Relaxed surfaces of Cs2Pd29NiS4 (P1)

Miller indices refer to the conventional cell with roughly a = 8.3 Å, b = 4.8 Å, c = 16.4 Å, alpha = 89.8°, beta = 90.3°, gamma = 90.1°. A slab's termination, or an adsorbate's site, needn't be the most stable one. Unless it was free, the lattice is the bulk crystal's, which may come from another functional.

A (001) slab (2 Cs, 1 Ni, 29 Pd and 4 S atoms, net moment 0.9 μB), relaxed in RPBE with the first 30 atoms held:
36
Lattice="4.9022 0 0 -0.0305 8.5098 0 0 0 33.0944" pbc="T T F"
Pd 4.127 1.372 11.918
Pd 1.598 2.876 11.917
Pd 4.052 4.239 11.918
Pd 1.685 5.707 11.916
Pd 1.578 8.429 11.91
Ni 4.019 7.154 12.094
Pd 0.802 1.407 14.22
Pd 3.27 2.841 14.218
Pd 0.822 4.245 14.216
Pd 3.249 5.675 14.218
Pd 0.781 7.099 14.215
Pd 3.239 8.494 14.221
Pd 2.449 1.416 16.535
Pd -0.003 2.834 16.504
Pd 2.443 4.25 16.516
Pd -0.016 5.669 16.531
Pd 2.426 7.087 16.505
Pd -0.031 8.507 16.519
Pd 1.629 0.005 18.818
Pd 4.082 1.4 18.82
Pd 1.643 2.833 18.821
Pd 4.067 4.257 18.817
Pd 1.616 5.653 18.815
Pd 4.077 7.087 18.816
Pd 3.297 0.031 21.125
Pd 0.844 1.372 21.132
Pd 3.219 2.825 21.13
Pd 0.832 4.289 21.126
Pd 3.284 5.623 21.123
Pd 0.756 7.082 21.12
Cs 2.306 4.382 8.663
S 2.439 1.391 10.387
S 4.767 5.94 10.522
S -0.006 2.854 22.664
S 2.44 7.051 22.683
Cs -0.011 8.49 24.494

A (001) slab with H added as an adsorbate (2 Cs, 1 H, 1 Ni, 29 Pd and 4 S atoms, net moment 1.5 μB), relaxed in RPBE with the first 33 atoms held:
37
Lattice="4.9022 0 0 -0.0305 8.5098 0 0 0 33.0944" pbc="T T F"
Cs -0.011 8.49 7.35
S -0.006 2.854 9.18
S 2.44 7.051 9.162
Pd 3.297 0.031 10.719
Pd 0.844 1.372 10.712
Pd 3.219 2.825 10.715
Pd 0.832 4.289 10.718
Pd 3.284 5.623 10.722
Pd 0.756 7.082 10.725
Pd 1.629 0.005 13.027
Pd 4.082 1.4 13.025
Pd 1.643 2.833 13.023
Pd 4.067 4.257 13.028
Pd 1.616 5.653 13.03
Pd 4.077 7.087 13.028
Pd 2.449 1.416 15.309
Pd -0.003 2.834 15.34
Pd 2.443 4.25 15.328
Pd -0.016 5.669 15.313
Pd 2.426 7.087 15.34
Pd -0.031 8.507 15.325
Pd 0.802 1.407 17.625
Pd 3.27 2.841 17.626
Pd 0.822 4.245 17.629
Pd 3.249 5.675 17.627
Pd 0.781 7.099 17.63
Pd 3.239 8.494 17.624
Ni 4.019 7.154 19.75
Pd 4.127 1.372 19.926
Pd 1.598 2.876 19.927
Pd 4.052 4.239 19.927
Pd 1.685 5.707 19.928
Pd 1.578 8.429 19.935
H 4.88 2.854 20.672
S 4.783 5.979 21.344
S 2.438 1.338 21.49
Cs 2.318 4.372 23.169

A (001) slab with H added as an adsorbate (2 Cs, 1 H, 1 Ni, 29 Pd and 4 S atoms), relaxed in RPBE with the first 33 atoms held:
37
Lattice="4.9022 0 0 -0.0305 8.5098 0 0 0 33.0944" pbc="T T F"
Cs -0.011 8.49 7.35
S -0.006 2.854 9.18
S 2.44 7.051 9.162
Pd 3.297 0.031 10.719
Pd 0.844 1.372 10.712
Pd 3.219 2.825 10.715
Pd 0.832 4.289 10.718
Pd 3.284 5.623 10.722
Pd 0.756 7.082 10.725
Pd 1.629 0.005 13.027
Pd 4.082 1.4 13.025
Pd 1.643 2.833 13.023
Pd 4.067 4.257 13.028
Pd 1.616 5.653 13.03
Pd 4.077 7.087 13.028
Pd 2.449 1.416 15.309
Pd -0.003 2.834 15.34
Pd 2.443 4.25 15.328
Pd -0.016 5.669 15.313
Pd 2.426 7.087 15.34
Pd -0.031 8.507 15.325
Pd 0.802 1.407 17.625
Pd 3.27 2.841 17.626
Pd 0.822 4.245 17.629
Pd 3.249 5.675 17.627
Pd 0.781 7.099 17.63
Pd 3.239 8.494 17.624
Ni 4.019 7.154 19.75
Pd 4.127 1.372 19.926
Pd 1.598 2.876 19.927
Pd 4.052 4.239 19.927
Pd 1.685 5.707 19.928
Pd 1.578 8.429 19.935
H 2.59 7.128 20.564
S 4.771 5.903 21.344
S 2.45 1.434 21.474
Cs 2.316 4.383 23.214

A (001) slab with H added as an adsorbate (2 Cs, 1 H, 1 Ni, 29 Pd and 4 S atoms, net moment 1.2 μB), relaxed in RPBE with the first 33 atoms held:
37
Lattice="4.9022 0 0 -0.0305 8.5098 0 0 0 33.0944" pbc="T T F"
Cs 2.306 4.382 7.413
S 2.439 1.391 9.137
S 4.767 5.94 9.272
Pd 4.127 1.372 10.668
Pd 1.598 2.876 10.667
Pd 4.052 4.239 10.668
Pd 1.685 5.707 10.666
Pd 1.578 8.429 10.66
Ni 4.019 7.154 10.844
Pd 0.802 1.407 12.97
Pd 3.27 2.841 12.968
Pd 0.822 4.245 12.966
Pd 3.249 5.675 12.968
Pd 0.781 7.099 12.965
Pd 3.239 8.494 12.971
Pd 2.449 1.416 15.285
Pd -0.003 2.834 15.254
Pd 2.443 4.25 15.266
Pd -0.016 5.669 15.281
Pd 2.426 7.087 15.255
Pd -0.031 8.507 15.269
Pd 1.629 0.005 17.568
Pd 4.082 1.4 17.57
Pd 1.643 2.833 17.571
Pd 4.067 4.257 17.567
Pd 1.616 5.653 17.565
Pd 4.077 7.087 17.566
Pd 3.297 0.031 19.875
Pd 0.844 1.372 19.882
Pd 3.219 2.825 19.88
Pd 0.832 4.289 19.876
Pd 3.284 5.623 19.873
Pd 0.756 7.082 19.87
H 2.451 1.392 20.644
S -0.004 2.905 21.448
S 2.422 6.997 21.453
Cs 0.002 0.003 23.23
